Relaxed crystal structures

HfTi5C5 (C2/m), relaxed in r2SCAN:
{"group": "C2/m", "cell": {"a": 9.813, "b": 4.397, "c": 6.217, "beta": 108.45}, "sites": [["Hf", "2a", 0, 0, 0], ["Ti", "2c", 0, 0, 0.5], ["Ti", "4i", 0.3226, 0, 0.6693], ["Ti", "4i", 0.3287, 0, 0.1532], ["C", "2b", 0, 0.5, 0], ["C", "4i", 0.1696, 0, 0.8277], ["C", "4i", 0.1704, 0, 0.3435]]}

Ti6InBi (Pm-3), relaxed in r2SCAN:
{"group": "Pm-3", "cell": {"a": 5.309}, "sites": [["Ti", "6f", 0.2456, 0, 0.5], ["In", "1a", 0, 0, 0], ["Bi", "1b", 0.5, 0.5, 0.5]]}

Ti6InBi (Amm2), relaxed in r2SCAN:
{"group": "Amm2", "cell": {"a": 4.774, "b": 6.234, "c": 9.958}, "sites": [["Ti", "2a", 0, 0, 0], ["Ti", "2b", 0.5, 0, 0.2645], ["Ti", "4d", 0, 0.2425, 0.7216], ["Ti", "4e", 0.5, 0.237, 0.5419], ["In", "2a", 0, 0, 0.4626], ["Bi", "2b", 0.5, 0, 0.8009]]}

Ti6InBi (Pm-3), relaxed in PBEsol:
{"group": "Pm-3", "cell": {"a": 5.212}, "sites": [["Ti", "6f", 0.2462, 0, 0.5], ["In", "1a", 0, 0, 0], ["Bi", "1b", 0.5, 0.5, 0.5]]}

Ti6InBi (Amm2), relaxed in PBEsol:
{"group": "Amm2", "cell": {"a": 4.747, "b": 6.179, "c": 9.713}, "sites": [["Ti", "2a", 0, 0, 0], ["Ti", "2b", 0.5, 0, 0.255], ["Ti", "4d", 0, 0.2321, 0.7162], ["Ti", "4e", 0.5, 0.2302, 0.5404], ["In", "2a", 0, 0, 0.4538], ["Bi", "2b", 0.5, 0, 0.8032]]}

Ti6TlBi (Amm2), relaxed in r2SCAN:
{"group": "Amm2", "cell": {"a": 4.784, "b": 5.911, "c": 10.598}, "sites": [["Ti", "2a", 0, 0, 0], ["Ti", "2b", 0.5, 0, 0.3531], ["Ti", "4d", 0, 0.2351, 0.2492], ["Ti", "4e", 0.5, 0.2304, 0.1055], ["Tl", "2a", 0, 0, 0.5122], ["Bi", "2b", 0.5, 0, 0.8429]]}
